Relaxed structures: Pm-3m HoRh(110) on Fm-3m SrTe(100)

4 cells of HoRh(110) on 3 of SrTe(100), with [001] along [001]; the film is strained by +5.0% and −1.0% in the plane and −1.7% along its normal. The learned potential PET-MAD placed the film on the substrate, for up to three pairs of terminations. DFT then relaxed up to 6 Å on each side of the interface, with the rest of the substrate held and the rest of the film rigid, and the same atoms of each slab alone.

The interface (20 Ho, 20 Rh, 18 Sr and 18 Te atoms), relaxed in r2SCAN+rVV10:
76
Lattice="4.723 4.723 0 -9.446 4.723 0 0 0 43.2" pbc="T T F"
Te 0.004 0.004 7.072
Te -4.719 4.727 7.072
Te 0.004 4.727 7.072
Sr -2.355 2.364 7.198
Sr -7.078 7.087 7.198
Sr -2.355 7.087 7.198
Sr -9.439 4.728 10.414
Sr -4.716 4.728 10.414
Sr 0.007 4.728 10.414
Te -2.358 2.365 10.456
Te 2.365 2.365 10.456
Te -2.358 7.089 10.456
Te 0 0 13.764
Sr -2.361 2.361 13.764
Sr 2.361 2.361 13.764
Te -4.723 4.723 13.764
Te 0 4.723 13.764
Sr -2.361 7.085 13.764
Sr 0 0 17.103
Te -2.361 2.361 17.103
Te 2.361 2.361 17.103
Sr -4.723 4.723 17.103
Sr 0 4.723 17.103
Te -2.361 7.085 17.103
Sr 2.356 2.362 20.372
Te 4.718 4.723 20.376
Sr -2.387 2.381 20.506
Te -4.726 4.723 20.453
Te -0.006 4.724 20.453
Sr -2.346 7.066 20.506
Te 2.349 2.364 23.648
Sr 4.712 4.724 23.567
Sr 0.1 4.611 23.806
Sr -4.847 4.841 23.803
Te -2.444 2.433 24.075
Te -2.304 7.021 24.076
Ho 1.204 1.231 26.604
Rh -1.595 1.581 26.56
Ho 3.48 3.507 26.604
Ho -2.379 4.729 26.613
Ho -0.019 7.091 26.612
Rh -3.165 7.877 26.559
Rh 0.496 4.214 26.787
Rh -5.253 5.242 26.785
Rh 2.342 2.368 28.917
Ho -0.616 2.954 28.926
Rh -3.546 3.532 28.883
Ho -6.519 4.135 28.925
Rh 4.704 4.73 28.871
Ho 1.757 5.326 28.926
Rh -1.216 5.928 28.883
Ho -4.146 6.505 28.925
Ho 1.161 1.188 31.247
Rh -1.791 1.778 31.247
Ho 3.523 3.549 31.247
Rh 0.571 4.139 31.247
Ho -2.381 4.73 31.247
Rh -5.333 5.32 31.247
Ho -0.019 7.091 31.247
Rh -2.971 7.682 31.247
Ho -0.606 2.961 33.621
Ho -6.51 4.142 33.621
Ho 1.755 5.322 33.621
Ho -4.149 6.503 33.621
Rh 2.343 2.367 33.696
Rh -3.561 3.548 33.696
Rh 4.704 4.729 33.696
Rh -1.2 5.91 33.696
Rh -1.786 1.775 35.821
Rh 0.575 4.137 35.821
Rh -5.329 5.317 35.821
Rh -2.967 7.679 35.821
Ho 1.162 1.19 36.021
Ho -4.741 2.371 36.021
Ho 3.524 3.552 36.021
Ho -2.38 4.732 36.021

The strained slab of Pm-3m HoRh(110) alone (20 Ho and 20 Rh atoms), relaxed in r2SCAN+rVV10:
40
Lattice="4.723 4.723 0 -9.446 4.723 0 0 0 23.04" pbc="T T F"
Ho 1.15 1.195 6.846
Ho 3.512 3.556 6.846
Ho -2.392 4.737 6.846
Ho -0.031 7.098 6.846
Rh -1.8 1.781 7.023
Rh 0.562 4.143 7.023
Rh -5.342 5.324 7.023
Rh -2.981 7.685 7.023
Rh 2.33 2.374 9.128
Rh -3.574 3.555 9.128
Rh 4.692 4.736 9.128
Rh -1.212 5.916 9.128
Ho -0.622 2.965 9.187
Ho -6.525 4.145 9.187
Ho 1.74 5.326 9.187
Ho -4.164 6.507 9.187
Ho 1.149 1.194 11.518
Rh -1.803 1.784 11.518
Ho 3.511 3.555 11.518
Rh 0.559 4.145 11.518
Ho -2.393 4.736 11.518
Rh -5.345 5.326 11.518
Ho -0.032 7.097 11.518
Rh -2.984 7.688 11.518
Ho -0.619 2.967 13.892
Ho -6.522 4.148 13.892
Ho 1.743 5.328 13.892
Ho -4.161 6.509 13.892
Rh 2.33 2.373 13.967
Rh -3.573 3.554 13.967
Rh 4.692 4.735 13.967
Rh -1.212 5.915 13.967
Rh -1.799 1.781 16.092
Rh 0.563 4.143 16.092
Rh -5.341 5.323 16.092
Rh -2.98 7.685 16.092
Ho 1.15 1.196 16.292
Ho -4.754 2.377 16.292
Ho 3.512 3.558 16.292
Ho -2.392 4.738 16.292
